Relaxed structures: P63/mmc LiNbO2(0001) on Pnma P2O5(100)

10 cells of LiNbO2(0001) on 2 of P2O5(100), with [01-10] along [010]; the film is strained by −2.0% and −2.6% in the plane and +0.9% along its normal. The learned potential PET-MAD placed the film on the substrate, for up to three pairs of terminations. DFT then relaxed up to 6 Å on each side of the interface, with the rest of the substrate held and the rest of the film rigid, and the same atoms of each slab alone.

The interface (40 Li, 40 Nb, 160 O and 32 P atoms), relaxed in r2SCAN+rVV10:
272
Lattice="4.8876 0 0 0 14.1895 0 0 0 53.76" pbc="T T F"
O 3.651 6.561 6.547
O 3.651 13.655 6.547
P 3.666 5.934 7.841
P 3.666 13.029 7.841
O 0.006 4.971 8.123
O 2.451 4.96 8.139
O 0.006 12.065 8.123
O 2.451 12.054 8.139
O 3.665 2.228 8.247
O 3.665 9.322 8.247
P 1.223 4.912 9.13
O 3.667 6.874 9.125
P 1.223 12.006 9.13
O 3.667 13.969 9.125
P 3.665 1.339 9.384
P 3.665 8.433 9.384
O 1.217 3.374 9.481
O 1.217 10.468 9.481
O 1.219 5.878 10.205
O 1.219 12.973 10.205
O 0.008 1.429 10.374
O 2.433 1.428 10.373
O 0.008 8.523 10.374
O 2.433 8.523 10.373
P 1.22 2.371 10.692
P 1.22 9.466 10.692
O 3.665 4.155 11.042
O 3.665 11.25 11.042
O 1.221 2.894 12.048
O 1.221 9.989 12.048
P 3.666 4.648 12.411
P 3.666 11.743 12.411
O 3.666 1.127 12.841
O 2.451 5.58 12.758
O 4.88 5.58 12.758
O 3.666 8.222 12.841
O 2.451 12.675 12.758
O 4.88 12.675 12.758
O 3.666 3.616 13.589
O 3.666 10.711 13.589
P 1.222 5.626 13.739
P 1.222 12.721 13.739
P 3.666 2.079 13.923
P 3.666 9.174 13.923
O 1.222 0.068 14.072
O 1.222 7.163 14.072
O 1.222 4.675 14.82
O 1.222 11.77 14.82
O 0.007 2.032 14.903
O 2.437 2.032 14.903
O 0.007 9.127 14.903
O 2.437 9.127 14.903
P 1.222 1.107 15.243
P 1.222 8.202 15.243
O 3.666 6.475 15.572
O 3.666 13.57 15.572
O 1.222 0.62 16.613
O 1.222 7.714 16.613
P 3.666 5.988 16.941
P 3.666 13.082 16.941
O 2.451 5.062 17.282
O 4.88 5.062 17.282
O 2.451 12.157 17.282
O 4.88 12.157 17.282
O 3.666 2.42 17.364
O 3.666 9.515 17.364
O 3.666 7.026 18.113
O 3.666 14.121 18.113
P 1.222 5.016 18.262
P 1.222 12.111 18.262
P 3.666 1.468 18.446
P 3.666 8.563 18.446
O 1.222 3.479 18.595
O 1.222 10.574 18.595
O 1.222 5.967 19.343
O 1.222 13.062 19.343
O 0.007 1.515 19.426
O 2.437 1.515 19.426
O 0.007 8.61 19.426
O 2.437 8.61 19.426
P 1.222 2.445 19.768
P 1.221 9.542 19.776
O 3.686 4.196 20.006
O 3.644 11.279 20.126
O 1.229 2.953 21.135
O 1.215 10.037 21.147
P 3.69 4.75 21.352
P 3.641 11.81 21.482
O 0.003 5.705 21.68
O 2.471 5.681 21.678
O 4.861 12.748 21.819
O 2.433 12.762 21.827
O 3.654 1.23 21.922
O 3.696 8.315 21.958
O 3.716 3.765 22.578
P 1.239 5.774 22.66
O 3.625 10.812 22.712
P 1.199 12.86 22.811
P 3.632 2.243 22.95
O 1.262 7.345 22.906
O 1.189 0.257 23.029
P 3.71 9.273 23.04
O 1.227 4.907 23.819
O 2.353 2.285 23.879
O 4.791 2.159 24.035
O 0.098 9.26 23.992
O 1.199 12.032 24.001
O 2.54 9.129 24.118
P 1.197 1.273 24.228
P 1.258 8.209 24.227
O 1.153 7.433 25.448
O 1.307 0.747 25.572
Li 1.022 5.379 27.086
Li 1.014 11.024 27.147
Li 1.029 13.865 27.136
Li 1.028 2.408 27.152
Li 1.013 8.13 27.192
O 0.197 1.062 28.134
O 0.217 3.902 28.067
O 2.592 5.331 28.148
O 0.201 6.739 28.118
O 0.211 9.585 28.079
O 2.594 11.004 28.148
O 0.21 12.43 28.09
O 2.597 2.478 28.156
O 2.6 8.165 28.166
O 2.597 13.84 28.177
Nb 4.242 2.489 29.429
Nb 4.243 5.323 29.419
Nb 4.242 8.164 29.431
Nb 4.242 11.002 29.421
Nb 4.242 13.838 29.441
Nb 1.815 1.068 29.484
Nb 1.813 3.907 29.457
Nb 1.815 6.743 29.473
Nb 1.815 9.584 29.467
Nb 1.814 12.421 29.473
O 0.166 1.072 30.793
O 2.629 2.496 30.8
O 0.168 3.909 30.775
O 2.63 5.322 30.793
O 0.167 6.742 30.783
O 2.63 8.165 30.801
O 0.167 9.585 30.78
O 2.63 11 30.797
O 0.167 12.415 30.785
O 2.63 13.836 30.811
Li 3.446 1.073 32.059
Li 0.987 2.493 32.054
Li 3.442 3.909 32.05
Li 0.986 5.325 32.051
Li 3.446 6.744 32.054
Li 0.988 8.165 32.055
Li 3.444 9.584 32.054
Li 0.986 11.002 32.053
Li 3.444 12.42 32.056
Li 0.987 13.84 32.06
O 1.811 1.07 33.338
O 4.254 2.489 33.338
O 1.811 3.908 33.338
O 4.254 5.327 33.338
O 1.811 6.746 33.338
O 4.254 8.165 33.338
O 1.811 9.584 33.338
O 4.254 11.003 33.338
O 1.811 12.422 33.338
O 4.254 13.841 33.338
Nb 0.18 1.069 34.678
Nb 2.624 2.488 34.678
Nb 0.18 3.907 34.678
Nb 2.624 5.326 34.678
Nb 0.18 6.745 34.678
Nb 2.624 8.164 34.678
Nb 0.18 9.582 34.678
Nb 2.624 11.001 34.678
Nb 0.18 12.42 34.678
Nb 2.624 13.839 34.678
O 1.81 1.068 36.018
O 4.254 2.487 36.018
O 1.81 3.906 36.018
O 4.254 5.325 36.018
O 1.81 6.744 36.018
O 4.254 8.163 36.018
O 1.81 9.582 36.018
O 4.254 11.001 36.018
O 1.81 12.42 36.018
O 4.254 13.839 36.018
Li 3.44 1.069 37.293
Li 0.996 2.488 37.293
Li 3.44 3.907 37.293
Li 0.996 5.326 37.293
Li 3.44 6.745 37.293
Li 0.996 8.164 37.293
Li 3.44 9.582 37.293
Li 0.996 11.001 37.293
Li 3.44 12.42 37.293
Li 0.996 13.839 37.293
O 0.182 1.068 38.569
O 2.625 2.487 38.569
O 0.182 3.906 38.569
O 2.625 5.325 38.569
O 0.182 6.744 38.569
O 2.625 8.163 38.569
O 0.182 9.582 38.569
O 2.625 11.001 38.569
O 0.182 12.42 38.569
O 2.625 13.839 38.569
Nb 1.813 1.067 39.907
Nb 4.256 2.486 39.907
Nb 1.813 3.905 39.907
Nb 4.256 5.324 39.907
Nb 1.813 6.743 39.907
Nb 4.256 8.162 39.907
Nb 1.813 9.581 39.907
Nb 4.256 11 39.907
Nb 1.813 12.419 39.907
Nb 4.256 13.838 39.907
O 0.181 1.069 41.246
O 2.625 2.488 41.246
O 0.181 3.907 41.246
O 2.625 5.326 41.246
O 0.181 6.745 41.246
O 2.625 8.164 41.246
O 0.181 9.583 41.246
O 2.625 11.002 41.246
O 0.181 12.42 41.246
O 2.625 13.839 41.246
Li 3.451 1.068 42.519
Li 0.994 2.489 42.522
Li 3.451 3.906 42.519
Li 0.994 5.327 42.522
Li 3.451 6.744 42.519
Li 0.994 8.165 42.522
Li 3.451 9.582 42.519
Li 0.994 11.002 42.522
Li 3.451 12.42 42.519
Li 0.994 13.84 42.522
O 1.799 1.072 43.762
O 4.271 2.491 43.791
O 1.799 3.91 43.762
O 4.271 5.329 43.791
O 1.799 6.748 43.762
O 4.271 8.167 43.791
O 1.799 9.586 43.762
O 4.271 11.005 43.791
O 1.799 12.424 43.762
O 4.271 13.842 43.791
Nb 0.194 1.07 45.145
Nb 2.618 2.488 45.093
Nb 0.194 3.908 45.145
Nb 2.618 5.326 45.093
Nb 0.194 6.746 45.145
Nb 2.618 8.164 45.093
Nb 0.194 9.584 45.145
Nb 2.618 11.002 45.093
Nb 0.194 12.421 45.145
Nb 2.618 13.84 45.093
O 1.827 1.069 46.419
O 1.827 3.907 46.419
O 1.827 6.745 46.419
O 1.827 9.583 46.419
O 1.827 12.421 46.419
O 4.236 2.489 46.486
O 4.236 5.326 46.486
O 4.236 8.164 46.486
O 4.236 11.002 46.486
O 4.236 13.84 46.486
Li 3.405 1.072 47.339
Li 3.405 3.909 47.339
Li 3.405 6.747 47.339
Li 3.405 9.585 47.339
Li 3.405 12.423 47.339

The strained slab of P63/mmc LiNbO2(0001) alone (40 Li, 40 Nb and 80 O atoms), relaxed in r2SCAN+rVV10:
160
Lattice="4.8876 0 0 0 14.1895 0 0 0 33.6" pbc="T T F"
Li 1.023 2.499 6.699
Li 1.023 5.337 6.699
Li 1.023 8.175 6.699
Li 1.023 11.013 6.699
Li 1.023 13.851 6.699
O 0.213 1.08 7.588
O 0.213 3.918 7.588
O 0.213 6.756 7.588
O 0.213 9.594 7.588
O 0.213 12.432 7.588
O 2.603 2.499 7.658
O 2.603 5.337 7.658
O 2.603 8.175 7.658
O 2.603 11.013 7.658
O 2.603 13.851 7.658
Nb 4.247 2.499 8.937
Nb 4.247 5.337 8.937
Nb 4.247 8.175 8.937
Nb 4.247 11.013 8.937
Nb 4.247 13.851 8.937
Nb 1.819 1.081 8.981
Nb 1.819 3.918 8.981
Nb 1.819 6.756 8.981
Nb 1.819 9.594 8.981
Nb 1.819 12.432 8.981
O 0.17 1.08 10.293
O 2.637 2.499 10.311
O 0.17 3.918 10.293
O 2.637 5.337 10.311
O 0.17 6.756 10.293
O 2.637 8.175 10.311
O 0.17 9.594 10.293
O 2.637 11.013 10.311
O 0.17 12.432 10.293
O 2.637 13.851 10.311
Li 3.447 1.081 11.578
Li 0.99 2.501 11.578
Li 3.447 3.919 11.578
Li 0.99 5.338 11.578
Li 3.447 6.757 11.578
Li 0.99 8.176 11.578
Li 3.447 9.595 11.578
Li 0.99 11.014 11.578
Li 3.447 12.433 11.578
Li 0.99 13.852 11.578
O 1.812 1.081 12.845
O 4.255 2.5 12.845
O 1.812 3.919 12.845
O 4.255 5.338 12.845
O 1.812 6.757 12.845
O 4.255 8.176 12.845
O 1.812 9.595 12.845
O 4.255 11.014 12.845
O 1.812 12.433 12.845
O 4.255 13.852 12.845
Nb 0.181 1.08 14.186
Nb 2.625 2.499 14.186
Nb 0.181 3.918 14.186
Nb 2.625 5.337 14.186
Nb 0.181 6.756 14.186
Nb 2.625 8.175 14.186
Nb 0.181 9.594 14.186
Nb 2.625 11.013 14.186
Nb 0.181 12.432 14.186
Nb 2.625 13.851 14.186
O 1.811 1.08 15.525
O 4.255 2.499 15.525
O 1.811 3.918 15.525
O 4.255 5.337 15.525
O 1.811 6.755 15.525
O 4.255 8.175 15.525
O 1.811 9.593 15.525
O 4.255 11.012 15.525
O 1.811 12.431 15.525
O 4.255 13.85 15.525
Li 3.441 1.08 16.8
Li 0.997 2.499 16.8
Li 3.441 3.918 16.8
Li 0.997 5.337 16.8
Li 3.441 6.756 16.8
Li 0.997 8.175 16.8
Li 3.441 9.594 16.8
Li 0.997 11.013 16.8
Li 3.441 12.432 16.8
Li 0.997 13.851 16.8
O 0.182 1.08 18.076
O 2.626 2.499 18.076
O 0.182 3.917 18.076
O 2.626 5.336 18.076
O 0.182 6.755 18.076
O 2.626 8.174 18.076
O 0.182 9.593 18.076
O 2.626 11.012 18.076
O 0.182 12.431 18.076
O 2.626 13.85 18.076
Nb 1.814 1.079 19.414
Nb 4.257 2.498 19.414
Nb 1.814 3.917 19.414
Nb 4.257 5.336 19.414
Nb 1.814 6.754 19.414
Nb 4.257 8.174 19.414
Nb 1.814 9.592 19.414
Nb 4.257 11.011 19.414
Nb 1.814 12.43 19.414
Nb 4.257 13.849 19.414
O 0.182 1.08 20.753
O 2.626 2.499 20.753
O 0.182 3.918 20.753
O 2.626 5.337 20.753
O 0.182 6.756 20.753
O 2.626 8.175 20.753
O 0.182 9.594 20.753
O 2.626 11.013 20.753
O 0.182 12.432 20.753
O 2.626 13.851 20.753
Li 3.452 1.08 22.026
Li 0.995 2.5 22.029
Li 3.452 3.918 22.026
Li 0.995 5.338 22.029
Li 3.452 6.755 22.026
Li 0.995 8.176 22.029
Li 3.452 9.593 22.026
Li 0.995 11.014 22.029
Li 3.452 12.431 22.026
Li 0.995 13.852 22.029
O 1.8 1.083 23.269
O 4.272 2.502 23.298
O 1.8 3.921 23.269
O 4.272 5.34 23.298
O 1.8 6.759 23.269
O 4.272 8.178 23.298
O 1.8 9.597 23.269
O 4.272 11.016 23.298
O 1.8 12.435 23.269
O 4.272 13.854 23.298
Nb 2.619 2.5 24.6
Nb 2.619 5.338 24.6
Nb 2.619 8.175 24.6
Nb 2.619 11.013 24.6
Nb 2.619 13.851 24.6
Nb 0.194 1.081 24.652
Nb 0.194 3.919 24.652
Nb 0.194 6.757 24.652
Nb 0.194 9.595 24.652
Nb 0.194 12.433 24.652
O 1.828 1.08 25.926
O 1.828 3.918 25.926
O 1.828 6.756 25.926
O 1.828 9.594 25.926
O 1.828 12.432 25.926
O 4.237 2.5 25.993
O 4.237 5.338 25.993
O 4.237 8.176 25.993
O 4.237 11.014 25.993
O 4.237 13.851 25.993
Li 3.406 1.083 26.846
Li 3.406 3.921 26.846
Li 3.406 6.759 26.846
Li 3.406 9.597 26.846
Li 3.406 12.434 26.846
